Relaxed structures from a DFT study of Fe on Si's site at the 30° Shockley partial in Si (Fd-3m)

They can include metastable forms and reference structures, such as a clean host or a free molecule. Learned potentials proposed many of the starting structures, and made any amorphous part.

The defect in the dipole's cell (FeSi575, charge -1, net moment 3 μB), relaxed in r2SCAN:
576
Lattice="20.5541 -18.8822 0.9265 19.5229 18.8822 -0.7957 0 0 15.3992" pbc="T T T"
Si 11.991 9.027 -0.311
Si 27.57 9.82 -0.273
Si 25.386 6.674 -0.171
Si 25.362 9.022 -0.185
Si 14.228 9.818 -0.206
Si 14.246 12.19 -0.196
Si 16.555 3.531 -0.079
Si 23.235 3.528 -0.061
Si 16.501 5.887 -0.148
Si 23.177 5.882 -0.12
Si 18.727 6.667 -0.119
Si 18.706 9.024 -0.139
Si 20.93 9.807 -0.135
Si 20.936 12.164 -0.111
Si 16.49 12.96 -0.127
Si 23.156 12.95 -0.137
Si 16.542 15.321 -0.065
Si 23.19 15.307 -0.074
Si 21.027 2.74 -0.037
Si 18.786 16.109 -0.033
Si 12.385 -0.412 0.143
Si 18.935 -0.397 0.088
Si 14.559 0.388 0.073
Si 21.145 0.386 0.072
Si 19.057 -2.751 0.187
Si 12.425 -2.78 0.265
Si 25.758 -2.755 0.28
Si 28.087 -6.671 0.42
Si 10.289 -6.036 0.43
Si 10.285 -3.727 0.433
Si 8.049 -6.73 0.549
Si 30.325 -5.861 0.533
Si 30.328 -3.483 0.488
Si 5.875 -2.773 0.664
Si 32.589 -2.714 0.818
Si 5.952 -0.392 0.84
Si 3.787 0.409 0.926
Si 39.502 -0.401 1.03
Si 37.293 0.397 1.056
Si 32.776 -0.361 1.212
Si 4.059 2.764 1.154
Si 6.328 3.528 1.24
Si 6.373 5.892 1.319
Si 33.094 3.601 1.405
Si 33.121 5.94 1.461
Si 8.624 6.643 1.523
Si 30.882 2.872 1.631
Si 28.698 6.716 1.601
Si 28.686 9.054 1.627
Si 10.876 9.83 1.593
Si 9.187 -0.624 1.715
Si 10.952 2.692 1.683
Si 13.137 5.877 1.686
Si 26.503 5.899 1.746
Si 15.355 9.032 1.732
Si 24.253 9.803 1.749
Si 13.177 3.514 1.767
Si 26.547 3.546 1.801
Si 19.845 5.88 1.815
Si 15.368 6.669 1.76
Si 22.063 6.663 1.805
Si 22.037 9.017 1.787
Si 17.587 9.812 1.78
Si 17.601 12.172 1.801
Si 24.251 12.151 1.771
Si 19.832 12.955 1.82
Si 17.686 2.743 1.87
Si 24.351 2.745 1.87
Si 19.903 3.525 1.877
Si 19.88 15.313 1.884
Si 22.106 16.109 1.872
Si 15.61 -0.4 2.046
Si 22.269 -0.401 2.008
Si 28.807 -0.385 2.014
Si 11.249 0.366 2.039
Si 17.818 0.391 2.012
Si 24.467 0.39 1.988
Si 17.938 -16.121 2.068
Si 20.169 -15.326 2.06
Si 20.227 -12.968 2.139
Si 20.182 -3.537 2.123
Si 15.731 -2.755 2.131
Si 22.399 -2.755 2.136
Si 15.81 -12.164 2.19
Si 22.459 -12.183 2.162
Si 15.816 -9.814 2.221
Si 22.48 -9.823 2.196
Si 18.032 -9.029 2.188
Si 24.714 -9.045 2.249
Si 18.015 -6.676 2.18
Si 24.707 -6.682 2.233
Si 13.572 -5.907 2.239
Si 20.232 -5.892 2.175
Si 13.532 -3.553 2.191
Si 26.902 -3.533 2.245
Si 11.386 -9.068 2.338
Si 26.938 -5.896 2.316
Si 9.17 -2.884 2.324
Si 29.125 -2.713 2.334
Si 30.872 0.615 2.264
Si 29.199 -9.857 2.411
Si 11.376 -6.729 2.365
Si 31.451 -6.674 2.483
Si 6.941 -5.955 2.492
Si 6.959 -3.616 2.539
Si 33.697 -5.905 2.655
Si 33.74 -3.539 2.719
Si 7.253 0.364 2.692
Si 36.007 -2.773 2.802
Si 2.704 -0.404 2.835
Si 0.509 0.4 2.872
Si 36.273 -0.415 2.999
Si 34.106 0.388 3.055
Si 7.474 2.705 3.149
Si 34.187 2.766 3.277
Si 32.024 6.717 3.409
Si 9.746 3.43 3.538
Si 29.791 3.718 3.531
Si 9.752 5.821 3.482
Si 29.783 6.028 3.538
Si 11.993 9.023 3.543
Si 11.988 6.643 3.586
Si 14.231 9.81 3.648
Si 27.579 9.818 3.577
Si 14.323 2.735 3.734
Si 27.653 2.773 3.73
Si 16.496 5.885 3.703
Si 23.183 5.884 3.731
Si 18.723 6.666 3.731
Si 25.392 6.679 3.677
Si 18.704 9.025 3.709
Si 25.366 9.029 3.664
Si 20.929 9.809 3.714
Si 14.253 12.177 3.665
Si 20.94 12.167 3.736
Si 16.494 12.953 3.732
Si 23.163 12.955 3.71
Si 21.031 2.742 3.815
Si 16.548 3.526 3.774
Si 23.238 3.529 3.792
Si 16.547 15.313 3.799
Si 23.208 15.312 3.771
Si 18.787 16.106 3.826
Si 18.963 -0.395 3.938
Si 21.166 0.39 3.93
Si 27.703 0.405 3.914
Si 21.264 -16.116 3.977
Si 16.872 -15.316 4.023
Si 23.509 -15.323 4.011
Si 19.062 -2.749 4.038
Si 12.235 -0.429 4.049
Si 25.532 -0.397 3.956
Si 14.451 0.385 3.955
Si 16.91 -12.959 4.096
Si 23.569 -12.964 4.09
Si 19.13 -12.174 4.075
Si 19.142 -9.817 4.109
Si 21.366 -9.034 4.119
Si 21.351 -6.677 4.109
Si 16.904 -5.892 4.106
Si 23.577 -5.898 4.143
Si 16.854 -3.539 4.057
Si 23.53 -3.541 4.084
Si 12.419 -2.775 4.122
Si 25.75 -2.746 4.132
Si 25.813 -12.19 4.161
Si 12.506 -9.834 4.235
Si 25.841 -9.822 4.187
Si 14.711 -9.03 4.157
Si 14.694 -6.68 4.153
Si 28.082 -9.043 4.308
Si 28.093 -6.662 4.266
Si 10.245 -5.913 4.286
Si 10.226 -3.553 4.296
Si 30.343 -3.452 4.314
Si 8.044 -6.72 4.401
Si 30.331 -5.842 4.366
Si 5.914 -2.792 4.507
Si 32.633 -2.735 4.643
Si 6.122 -0.429 4.628
Si 3.91 0.392 4.73
Si 30.939 0.616 4.724
Si 39.502 -0.407 4.924
Si 32.999 -0.399 4.965
Si 37.318 0.398 4.971
Si 4.074 2.755 4.994
Si 6.34 3.518 5.073
Si 33.135 3.616 5.23
Si 6.381 5.886 5.16
Si 33.137 5.953 5.309
Si 30.934 2.875 5.36
Si 8.628 6.643 5.367
Si 10.873 9.842 5.438
Si 10.923 2.679 5.547
Si 13.128 5.866 5.541
Si 28.694 6.737 5.496
Si 28.684 9.07 5.496
Si 13.161 3.498 5.622
Si 26.5 5.907 5.599
Si 15.362 6.661 5.613
Si 15.354 9.025 5.587
Si 22.036 9.018 5.637
Si 17.588 9.805 5.632
Si 24.25 9.804 5.598
Si 24.246 12.151 5.624
Si 17.69 2.746 5.719
Si 24.353 2.747 5.727
Si 19.906 3.528 5.728
Si 26.547 3.554 5.653
Si 19.847 5.883 5.665
Si 22.064 6.664 5.655
Si 17.607 12.165 5.655
Si 19.837 12.953 5.671
Si 19.888 15.311 5.735
Si 22.117 16.109 5.717
Si 29.012 -0.34 5.762
Si 17.842 0.394 5.845
Si 17.952 -16.115 5.931
Si 20.178 -15.317 5.92
Si 15.643 -0.399 5.858
Si 22.27 -0.398 5.886
Si 24.469 0.394 5.882
Si 20.232 -12.96 5.993
Si 15.824 -12.153 6.037
Si 22.462 -12.173 6.016
Si 22.486 -9.813 6.047
Si 18.038 -9.024 6.04
Si 18.017 -6.671 6.034
Si 20.235 -5.888 6.028
Si 13.538 -3.554 6.041
Si 20.185 -3.534 5.977
Si 15.737 -2.753 5.975
Si 22.402 -2.752 5.991
Si 11.093 0.347 5.988
Si 15.823 -9.805 6.072
Si 24.72 -9.032 6.1
Si 24.719 -6.668 6.082
Si 13.578 -5.907 6.082
Si 26.928 -3.507 6.088
Si 11.388 -9.064 6.165
Si 11.38 -6.728 6.167
Si 26.954 -5.876 6.162
Si 29.163 -2.681 6.167
Si 29.2 -9.856 6.259
Si 31.445 -6.656 6.331
Si 9.143 -2.873 6.302
Si 6.934 -5.957 6.351
Si 6.941 -3.62 6.42
Si 33.695 -5.906 6.508
Si 33.74 -3.543 6.577
Si 2.77 -0.404 6.646
Si 7.086 0.393 6.644
Si 36 -2.768 6.658
Si 0.577 0.399 6.704
Si 36.201 -0.404 6.881
Si 34.018 0.426 6.937
Si 9.139 -0.62 6.956
Si 7.444 2.722 7.018
Si 34.168 2.788 7.136
Si 9.744 5.828 7.335
Si 32.032 6.725 7.258
Si 9.73 3.439 7.393
Si 29.857 3.581 7.354
Si 29.828 5.931 7.372
Si 11.983 6.649 7.434
Si 11.99 9.029 7.39
Si 27.568 9.825 7.434
Si 25.384 6.681 7.527
Si 25.361 9.028 7.513
Si 14.23 9.813 7.499
Si 14.251 12.181 7.519
Si 14.335 2.735 7.581
Si 27.675 2.788 7.573
Si 16.554 3.532 7.623
Si 23.236 3.528 7.645
Si 16.501 5.889 7.554
Si 23.178 5.883 7.583
Si 18.726 6.668 7.582
Si 18.705 9.025 7.563
Si 20.929 9.808 7.566
Si 20.935 12.165 7.591
Si 16.495 12.954 7.579
Si 23.155 12.952 7.565
Si 23.189 15.308 7.628
Si 27.905 0.45 7.724
Si 21.029 2.741 7.667
Si 16.55 15.314 7.65
Si 18.794 16.108 7.674
Si 21.28 -16.115 7.827
Si 12.382 -0.412 7.843
Si 18.944 -0.394 7.803
Si 25.688 -0.381 7.782
Si 14.555 0.388 7.775
Si 21.158 0.389 7.799
Si 16.866 -15.315 7.878
Si 23.522 -15.324 7.855
Si 16.91 -12.957 7.949
Si 23.576 -12.964 7.936
Si 19.131 -12.171 7.928
Si 16.85 -3.534 7.91
Si 23.551 -3.527 7.932
Si 19.061 -2.748 7.892
Si 25.82 -12.193 8.006
Si 19.147 -9.813 7.961
Si 25.844 -9.823 8.035
Si 14.709 -9.029 8.008
Si 21.372 -9.028 7.97
Si 14.687 -6.68 8.006
Si 21.362 -6.669 7.958
Si 16.898 -5.888 7.959
Si 23.59 -5.887 7.992
Si 12.424 -2.779 7.965
Si 25.78 -2.736 7.981
Si 12.495 -9.813 8.085
Si 28.093 -6.659 8.116
Si 10.288 -6.034 8.13
Si 10.284 -3.726 8.132
Si 28.084 -9.041 8.156
Si 30.326 -5.829 8.22
Si 30.334 -3.433 8.171
Si 8.047 -6.725 8.251
Si 5.874 -2.773 8.366
Si 32.619 -2.737 8.497
Si 5.946 -0.392 8.543
Si 3.78 0.409 8.632
Si 32.946 -0.407 8.841
Si 39.543 -0.406 8.752
Si 37.352 0.396 8.8
Si 4.057 2.764 8.856
Si 6.327 3.529 8.94
Si 6.373 5.893 9.019
Si 33.125 3.619 9.103
Si 33.139 5.954 9.161
Si 8.623 6.646 9.221
Si 30.922 2.885 9.298
Si 28.71 6.712 9.314
Si 28.691 9.051 9.329
Si 10.872 9.843 9.287
Si 9.183 -0.623 9.413
Si 10.95 2.693 9.382
Si 13.136 5.879 9.385
Si 26.507 5.913 9.438
Si 15.354 9.032 9.438
Si 24.253 9.802 9.45
Si 13.175 3.515 9.466
Si 26.552 3.567 9.495
Si 19.846 5.881 9.516
Si 15.366 6.67 9.462
Si 22.063 6.665 9.507
Si 22.038 9.018 9.488
Si 17.587 9.812 9.484
Si 17.6 12.172 9.509
Si 24.252 12.151 9.471
Si 19.831 12.955 9.524
Si 17.686 2.744 9.571
Si 24.368 2.746 9.569
Si 19.904 3.526 9.579
Si 19.879 15.312 9.593
Si 22.106 16.108 9.577
Si 15.606 -0.4 9.748
Si 22.339 -0.391 9.72
Si 28.973 -0.341 9.738
Si 11.245 0.366 9.738
Si 17.814 0.392 9.716
Si 24.568 0.396 9.713
Si 17.952 -16.117 9.782
Si 20.179 -15.321 9.767
Si 20.234 -12.963 9.843
Si 20.197 -3.528 9.824
Si 15.731 -2.754 9.832
Si 22.419 -2.746 9.839
Si 31.092 0.622 9.771
Si 15.824 -12.152 9.891
Si 22.464 -12.177 9.864
Si 15.825 -9.804 9.922
Si 22.487 -9.816 9.897
Si 18.04 -9.021 9.889
Si 24.72 -9.036 9.949
Si 18.023 -6.668 9.88
Si 24.719 -6.671 9.932
Si 13.572 -5.906 9.94
Si 20.242 -5.884 9.876
Si 13.531 -3.553 9.892
Si 26.933 -3.515 9.943
Si 11.388 -9.064 10.041
Si 26.952 -5.883 10.015
Si 9.169 -2.883 10.024
Si 29.199 -9.853 10.11
Si 11.376 -6.726 10.066
Si 29.159 -2.688 10.052
Si 31.443 -6.655 10.181
Si 6.942 -5.956 10.196
Si 6.959 -3.617 10.241
Si 33.69 -5.893 10.361
Si 33.724 -3.526 10.437
Si 7.252 0.365 10.392
Si 35.999 -2.768 10.505
Si 2.707 -0.405 10.551
Si 0.514 0.398 10.6
Si 36.27 -0.414 10.72
Si 34.09 0.364 10.786
Si 7.474 2.705 10.848
Si 34.167 2.745 10.986
Si 32.027 6.713 11.109
Si 9.746 3.431 11.237
Si 9.751 5.823 11.181
Si 29.803 5.985 11.237
Si 11.989 9.029 11.239
Si 29.836 3.661 11.253
Si 11.986 6.648 11.283
Si 27.584 9.809 11.281
Si 14.321 2.735 11.433
Si 27.663 2.812 11.417
Si 16.495 5.884 11.404
Si 23.188 5.883 11.429
Si 18.722 6.666 11.432
Si 25.397 6.678 11.377
Si 18.705 9.024 11.411
Si 25.369 9.027 11.364
Si 14.226 9.819 11.351
Si 20.929 9.808 11.415
Si 14.242 12.19 11.371
Si 20.941 12.166 11.438
Si 16.486 12.96 11.435
Si 23.164 12.952 11.412
Si 21.038 2.743 11.512
Si 16.547 3.526 11.473
Si 23.246 3.528 11.489
Si 16.532 15.32 11.506
Si 23.211 15.31 11.473
Si 18.775 16.107 11.53
Si 18.973 -0.395 11.63
Si 21.181 0.39 11.618
Si 21.265 -16.117 11.685
Si 16.852 -15.323 11.727
Si 23.509 -15.324 11.715
Si 19.066 -2.749 11.736
Si 12.23 -0.429 11.747
Si 25.7 -0.385 11.682
Si 14.445 0.386 11.653
Si 27.907 0.482 11.687
Si 16.906 -12.966 11.8
Si 23.569 -12.965 11.792
Si 19.126 -12.174 11.777
Si 19.144 -9.816 11.81
Si 21.369 -9.03 11.819
Si 21.361 -6.67 11.809
Si 16.905 -5.892 11.806
Si 23.59 -5.888 11.843
Si 16.856 -3.539 11.756
Si 23.557 -3.526 11.784
Si 12.418 -2.775 11.822
Si 25.792 -2.744 11.842
Si 25.811 -12.191 11.861
Si 12.508 -9.838 11.935
Si 25.839 -9.825 11.888
Si 14.712 -9.031 11.857
Si 14.695 -6.681 11.852
Si 28.078 -9.046 12.008
Si 28.087 -6.669 11.968
Si 10.245 -5.914 11.987
Si 10.226 -3.553 11.996
Si 30.33 -3.462 12.041
Fe 30.453 0.539 12.045
Si 8.046 -6.726 12.102
Si 30.317 -5.845 12.073
Si 5.915 -2.792 12.208
Si 32.581 -2.674 12.329
Si 6.127 -0.43 12.331
Si 3.918 0.391 12.436
Si 32.633 -0.282 12.53
Si 39.474 -0.407 12.644
Si 37.277 0.394 12.699
Si 4.077 2.755 12.695
Si 6.341 3.518 12.774
Si 33.028 3.548 12.922
Si 6.381 5.886 12.86
Si 33.107 5.898 13.005
Si 30.863 2.626 13.075
Si 8.628 6.643 13.067
Si 10.872 9.839 13.138
Si 10.924 2.679 13.246
Si 13.127 5.868 13.238
Si 28.708 6.707 13.195
Si 28.691 9.046 13.196
Si 13.161 3.5 13.32
Si 26.505 5.903 13.3
Si 15.361 6.662 13.312
Si 15.352 9.026 13.284
Si 22.037 9.017 13.335
Si 17.586 9.807 13.331
Si 24.253 9.799 13.299
Si 24.248 12.147 13.325
Si 17.691 2.745 13.415
Si 24.36 2.745 13.423
Si 19.907 3.527 13.423
Si 26.552 3.554 13.356
Si 19.848 5.882 13.362
Si 22.065 6.664 13.351
Si 17.604 12.167 13.352
Si 19.835 12.953 13.37
Si 19.886 15.311 13.432
Si 22.116 16.108 13.416
Si 17.839 0.392 13.533
Si 17.934 -16.119 13.635
Si 20.164 -15.322 13.622
Si 15.641 -0.401 13.551
Si 22.287 -0.4 13.563
Si 24.495 0.391 13.552
Si 20.225 -12.965 13.695
Si 15.795 -12.18 13.735
Si 22.456 -12.178 13.716
Si 22.482 -9.819 13.747
Si 18.028 -9.035 13.739
Si 18.014 -6.679 13.733
Si 20.232 -5.893 13.726
Si 13.538 -3.557 13.74
Si 20.186 -3.536 13.673
Si 15.736 -2.755 13.672
Si 22.405 -2.754 13.685
Si 29.168 -0.342 13.691
Si 11.095 0.348 13.688
Si 15.811 -9.825 13.771
Si 24.715 -9.04 13.8
Si 24.715 -6.677 13.784
Si 13.577 -5.91 13.781
Si 26.935 -3.526 13.803
Si 11.388 -9.07 13.864
Si 11.38 -6.733 13.866
Si 26.948 -5.89 13.866
Si 29.164 -2.705 13.92
Si 29.199 -9.857 13.959
Si 31.438 -6.662 14.03
Si 6.936 -5.959 14.049
Si 9.144 -2.873 14.002
Si 6.943 -3.622 14.119
Si 33.674 -5.873 14.205
Si 33.699 -3.495 14.266
Si 2.768 -0.405 14.347
Si 7.093 0.394 14.344
Si 35.965 -2.752 14.355
Si 0.573 0.397 14.403
Si 36.033 -0.379 14.56
Si 33.774 0.425 14.588
Si 9.144 -0.621 14.658
Si 7.447 2.723 14.718
Si 34.109 2.769 14.824
Si 29.853 3.524 15.036
Si 9.745 5.828 15.035
Si 32.018 6.703 14.952
Si 9.732 3.44 15.094
Si 29.823 5.885 15.083
Si 11.984 6.647 15.134
Si 14.335 2.735 15.279
Si 27.661 2.762 15.279
Si 27.801 0.408 15.426
Si 21.277 -16.117 15.524
Si 25.609 -0.405 15.49
Si 16.822 -15.332 15.573
Si 23.519 -15.326 15.553
Si 16.889 -12.973 15.645
Si 23.574 -12.967 15.634
Si 19.114 -12.182 15.626
Si 16.847 -3.538 15.607
Si 23.534 -3.542 15.631
Si 25.817 -12.198 15.706
Si 19.137 -9.824 15.659
Si 25.841 -9.83 15.735
Si 14.702 -9.039 15.706
Si 21.362 -9.038 15.669
Si 14.683 -6.688 15.704
Si 21.352 -6.68 15.658
Si 16.894 -5.893 15.656
Si 23.578 -5.9 15.691
Si 12.49 -9.83 15.783
Si 28.08 -9.049 15.858
